Relaxed surfaces of BiOS (I4/mmm)

Miller indices refer to the conventional cell with roughly a = 4.0 Å, c = 14.8 Å. A slab's termination, or an adsorbate's site, needn't be the most stable one. Unless it was free, the lattice is the bulk crystal's, which may come from another functional.

A (107) slab (16 Bi, 16 O and 16 S atoms), relaxed in RPBE with the first 16 atoms held:
48
Lattice="7.9945 0 0 -1.9986 15.8899 0 0 0 22.0962" pbc="T T F"
O 1.999 5.358 9.627
O 5.996 5.358 9.627
O 0 3.598 10.574
O 3.997 3.598 10.574
Bi 0 5.97 10.763
Bi 3.997 5.97 10.763
S 1.999 12.918 11.02
S 5.996 12.918 11.02
S 1.999 8.408 11.076
S 5.996 8.408 11.076
Bi 0 15.356 11.333
Bi 3.997 15.356 11.333
O 1.999 1.838 11.522
O 5.996 1.838 11.522
O 0 0.078 12.469
O 3.997 0.078 12.469
S -0.4 4.006 7.076
Bi 6.226 6.123 7.613
Bi 1.968 6.583 7.722
O 5.846 9.038 7.749
O 2.082 8.744 7.759
S 1.079 14.52 8.212
O -0.057 7.108 8.583
O 3.973 7.044 8.714
Bi 3.894 9.267 8.851
S 2.194 12.952 8.922
S 3.944 0.368 9.025
Bi -0.548 9.574 9.004
S -0.011 0.635 9.083
S 5.892 11.896 9.218
Bi 6.387 2.716 9.251
Bi 1.901 2.72 9.58
Bi 4.095 2.716 12.516
Bi 7.603 2.72 12.845
S 6.1 9.43 12.878
S 6.007 4.801 13.013
S 2.052 5.068 13.071
Bi 4.546 11.752 13.092
S 1.803 8.373 13.174
Bi 0.103 12.059 13.245
O 0.024 14.282 13.382
O 4.055 14.218 13.513
S 2.918 6.805 13.884
O 6.146 12.288 14.348
O 1.915 12.582 14.337
Bi 2.029 14.743 14.374
Bi 5.766 15.202 14.483
S 6.395 1.43 15.02

A (107) slab with C added as an adsorbate (16 Bi, 1 C, 16 O and 16 S atoms), relaxed in RPBE with the first 28 atoms held:
49
Lattice="7.9945 0 0 -1.9986 15.8899 0 0 0 22.0962" pbc="T T F"
S -0.4 4.006 5.826
Bi 6.226 6.123 6.363
Bi 1.968 6.583 6.472
O 2.082 8.744 6.509
O 5.846 9.038 6.499
S 1.079 14.52 6.962
O -0.057 7.108 7.333
O 3.973 7.044 7.464
Bi 3.894 9.267 7.601
S 2.194 12.952 7.672
S 3.944 0.368 7.775
S -0.011 0.635 7.833
Bi -0.548 9.574 7.754
Bi 6.387 2.716 8.001
S 5.892 11.896 7.968
Bi 1.901 2.72 8.33
O 1.999 5.358 8.377
O 5.996 5.358 8.377
O 0 3.598 9.324
O 3.997 3.598 9.324
Bi 0 5.97 9.513
Bi 3.997 5.97 9.513
S 1.999 8.408 9.826
S 5.996 8.408 9.826
S 1.999 12.918 9.77
S 5.996 12.918 9.77
Bi 0 15.356 10.083
Bi 3.997 15.356 10.083
O 2.14 1.758 10.319
O 5.963 1.769 10.356
Bi 4.005 2.513 11.224
O -1.975 15.802 11.27
O 2.021 15.879 11.327
S 6.176 9.445 11.609
C 0.765 5.215 11.666
Bi -0.305 2.506 11.777
Bi 4.539 11.672 11.79
Bi 0.113 11.974 11.931
S 1.818 8.247 11.98
O 0.057 14.215 12.148
O 4.051 14.123 12.264
S 7.112 5.051 12.382
S 2.161 4.75 12.489
S 3.352 7.297 12.806
O 6.141 12.261 13.045
O 1.929 12.45 13.052
Bi 2.054 14.591 13.181
Bi 5.832 14.942 13.261
S 6.571 1.286 13.897

A (107) slab with C added as an adsorbate (16 Bi, 1 C, 16 O and 16 S atoms), relaxed in RPBE with the first 28 atoms held:
49
Lattice="7.9945 0 0 -1.9986 15.8899 0 0 0 22.0962" pbc="T T F"
S -0.4 4.006 5.826
Bi 6.226 6.123 6.363
Bi 1.968 6.583 6.472
O 2.082 8.744 6.509
O 5.846 9.038 6.499
S 1.079 14.52 6.962
O -0.057 7.108 7.333
O 3.973 7.044 7.464
Bi 3.894 9.267 7.601
S 2.194 12.952 7.672
S 3.944 0.368 7.775
S -0.011 0.635 7.833
Bi -0.548 9.574 7.754
Bi 6.387 2.716 8.001
S 5.892 11.896 7.968
Bi 1.901 2.72 8.33
O 1.999 5.358 8.377
O 5.996 5.358 8.377
O 0 3.598 9.324
O 3.997 3.598 9.324
Bi 0 5.97 9.513
Bi 3.997 5.97 9.513
S 1.999 8.408 9.826
S 5.996 8.408 9.826
S 1.999 12.918 9.77
S 5.996 12.918 9.77
Bi 0 15.356 10.083
Bi 3.997 15.356 10.083
O 2.152 1.758 10.288
O 5.969 1.772 10.321
O 5.998 15.74 11.224
O 4.033 0.005 11.284
Bi 4.094 2.493 11.262
S 2.093 9.407 11.67
S 6.138 9.382 11.653
S 6.143 4.878 11.762
Bi 0.408 11.65 11.766
Bi 4.455 11.73 11.761
Bi 7.449 2.614 11.883
O 4.033 14.136 12.144
O 0.069 14.322 12.205
O 2.041 12.428 12.933
O 6.046 12.436 13.024
Bi 2.088 14.632 13.134
Bi 5.999 14.664 13.137
S 6.08 1.444 13.676
S 1.021 5.752 14.842
C 2.5 6.057 15.274
S 3.975 6.364 15.699

A (107) slab (16 Bi, 16 O and 16 S atoms), relaxed in RPBE with the first 28 atoms held:
48
Lattice="7.9945 0 0 -1.9986 15.8899 0 0 0 22.0962" pbc="T T F"
S -0.4 4.006 5.826
Bi 6.226 6.123 6.363
Bi 1.968 6.583 6.472
O 2.082 8.744 6.509
O 5.846 9.038 6.499
S 1.079 14.52 6.962
O -0.057 7.108 7.333
O 3.973 7.044 7.464
Bi 3.894 9.267 7.601
S 2.194 12.952 7.672
S 3.944 0.368 7.775
S -0.011 0.635 7.833
Bi -0.548 9.574 7.754
Bi 6.387 2.716 8.001
S 5.892 11.896 7.968
Bi 1.901 2.72 8.33
O 1.999 5.358 8.377
O 5.996 5.358 8.377
O 0 3.598 9.324
O 3.997 3.598 9.324
Bi 0 5.97 9.513
Bi 3.997 5.97 9.513
S 1.999 8.408 9.826
S 5.996 8.408 9.826
S 1.999 12.918 9.77
S 5.996 12.918 9.77
Bi 0 15.356 10.083
Bi 3.997 15.356 10.083
O 2.125 1.765 10.285
O 5.961 1.76 10.35
Bi 4.08 2.721 11.281
O -1.99 15.842 11.265
O 2.038 15.77 11.307
S 6.091 9.405 11.638
Bi 7.566 2.656 11.686
S 6.009 4.757 11.805
S 2.06 5.064 11.834
Bi 4.487 11.755 11.845
S 1.837 8.367 11.927
Bi 0.051 11.994 11.931
O 0.003 14.209 12.168
O 4.088 14.117 12.306
S 2.962 6.799 12.618
O 1.943 12.449 12.977
O 6.127 12.234 13.094
Bi 2.035 14.596 13.155
Bi 5.818 15.062 13.264
S 6.476 1.37 13.808

A (107) slab with H added as an adsorbate (16 Bi, 1 H, 16 O and 16 S atoms), relaxed in RPBE with the first 28 atoms held:
49
Lattice="7.9945 0 0 -1.9986 15.8899 0 0 0 22.0962" pbc="T T F"
S -0.4 4.006 5.826
Bi 6.226 6.123 6.363
Bi 1.968 6.583 6.472
O 2.082 8.744 6.509
O 5.846 9.038 6.499
S 1.079 14.52 6.962
O -0.057 7.108 7.333
O 3.973 7.044 7.464
Bi 3.894 9.267 7.601
S 2.194 12.952 7.672
S 3.944 0.368 7.775
S -0.011 0.635 7.833
Bi -0.548 9.574 7.754
Bi 6.387 2.716 8.001
S 5.892 11.896 7.968
Bi 1.901 2.72 8.33
O 1.999 5.358 8.377
O 5.996 5.358 8.377
O 0 3.598 9.324
O 3.997 3.598 9.324
Bi 0 5.97 9.513
Bi 3.997 5.97 9.513
S 1.999 8.408 9.826
S 5.996 8.408 9.826
S 1.999 12.918 9.77
S 5.996 12.918 9.77
Bi 0 15.356 10.083
Bi 3.997 15.356 10.083
O 2.053 1.811 10.305
O 5.981 1.779 10.323
O 4.005 0.094 11.306
Bi 4.043 2.721 11.281
O 5.999 15.708 11.277
Bi 7.535 2.677 11.614
S 5.974 9.365 11.731
Bi 4.417 11.528 11.683
S 6.047 4.775 11.795
S 2.029 5.032 11.819
S 1.753 8.335 11.924
Bi 0.035 11.97 12.011
O 0.063 14.143 12.181
O 3.959 14.098 12.337
S 2.855 6.776 12.668
O 6.038 12.365 12.936
Bi 5.988 14.655 13.158
Bi 2.388 15.257 13.28
S 6.071 1.28 13.768
O 1.239 12.081 13.816
H 1.442 11.2 14.173

A (107) slab with H added as an adsorbate (16 Bi, 1 H, 16 O and 16 S atoms), relaxed in RPBE with the first 28 atoms held:
49
Lattice="7.9945 0 0 -1.9986 15.8899 0 0 0 22.0962" pbc="T T F"
S -0.4 4.006 5.826
Bi 6.226 6.123 6.363
Bi 1.968 6.583 6.472
O 2.082 8.744 6.509
O 5.846 9.038 6.499
S 1.079 14.52 6.962
O -0.057 7.108 7.333
O 3.973 7.044 7.464
Bi 3.894 9.267 7.601
S 2.194 12.952 7.672
S 3.944 0.368 7.775
S -0.011 0.635 7.833
Bi -0.548 9.574 7.754
Bi 6.387 2.716 8.001
S 5.892 11.896 7.968
Bi 1.901 2.72 8.33
O 1.999 5.358 8.377
O 5.996 5.358 8.377
O 0 3.598 9.324
O 3.997 3.598 9.324
Bi 0 5.97 9.513
Bi 3.997 5.97 9.513
S 1.999 8.408 9.826
S 5.996 8.408 9.826
S 1.999 12.918 9.77
S 5.996 12.918 9.77
Bi 0 15.356 10.083
Bi 3.997 15.356 10.083
O 2.094 1.783 10.291
O 5.967 1.755 10.41
Bi 4.05 2.752 11.296
O -1.954 15.746 11.319
O 1.954 15.732 11.358
Bi 7.587 2.698 11.603
S 6.009 9.386 11.673
Bi 4.194 11.779 11.671
S 6.034 4.777 11.792
S 2.047 5 11.863
S 1.803 8.319 11.931
Bi -0.095 11.734 11.867
O -0.029 14.034 12.232
O 4.055 14.139 12.198
S 2.918 6.762 12.645
O 2.08 12.323 12.753
O 5.947 12.348 12.961
Bi 2.016 14.444 13.121
Bi 5.991 14.61 13.173
S 6.201 1.422 13.766
H 6.596 2.229 14.777

A (107) slab with H added as an adsorbate (16 Bi, 1 H, 16 O and 16 S atoms), relaxed in RPBE with the first 28 atoms held:
49
Lattice="7.9945 0 0 -1.9986 15.8899 0 0 0 22.0962" pbc="T T F"
S -0.4 4.006 5.826
Bi 6.226 6.123 6.363
Bi 1.968 6.583 6.472
O 2.082 8.744 6.509
O 5.846 9.038 6.499
S 1.079 14.52 6.962
O -0.057 7.108 7.333
O 3.973 7.044 7.464
Bi 3.894 9.267 7.601
S 2.194 12.952 7.672
S 3.944 0.368 7.775
S -0.011 0.635 7.833
Bi -0.548 9.574 7.754
Bi 6.387 2.716 8.001
S 5.892 11.896 7.968
Bi 1.901 2.72 8.33
O 1.999 5.358 8.377
O 5.996 5.358 8.377
O 0 3.598 9.324
O 3.997 3.598 9.324
Bi 0 5.97 9.513
Bi 3.997 5.97 9.513
S 1.999 8.408 9.826
S 5.996 8.408 9.826
S 1.999 12.918 9.77
S 5.996 12.918 9.77
Bi 0 15.356 10.083
Bi 3.997 15.356 10.083
O 2.097 1.783 10.318
O 5.965 1.774 10.4
Bi 3.999 2.599 11.255
O 1.992 15.828 11.309
O -1.955 15.884 11.317
S 6.068 4.763 11.736
S 6.048 9.387 11.669
Bi 7.655 2.346 11.757
S 2.034 5.056 11.846
Bi 4.376 11.716 11.771
S 1.81 8.371 11.933
Bi -0.004 11.92 11.897
O 4.076 14.145 12.205
O -0.021 14.19 12.186
S 2.904 6.795 12.657
O 1.977 12.431 12.876
H 6.089 5.232 13.004
O 6.036 12.327 13.023
Bi 2.042 14.561 13.132
Bi 5.881 14.826 13.266
S 6.539 1.303 13.868
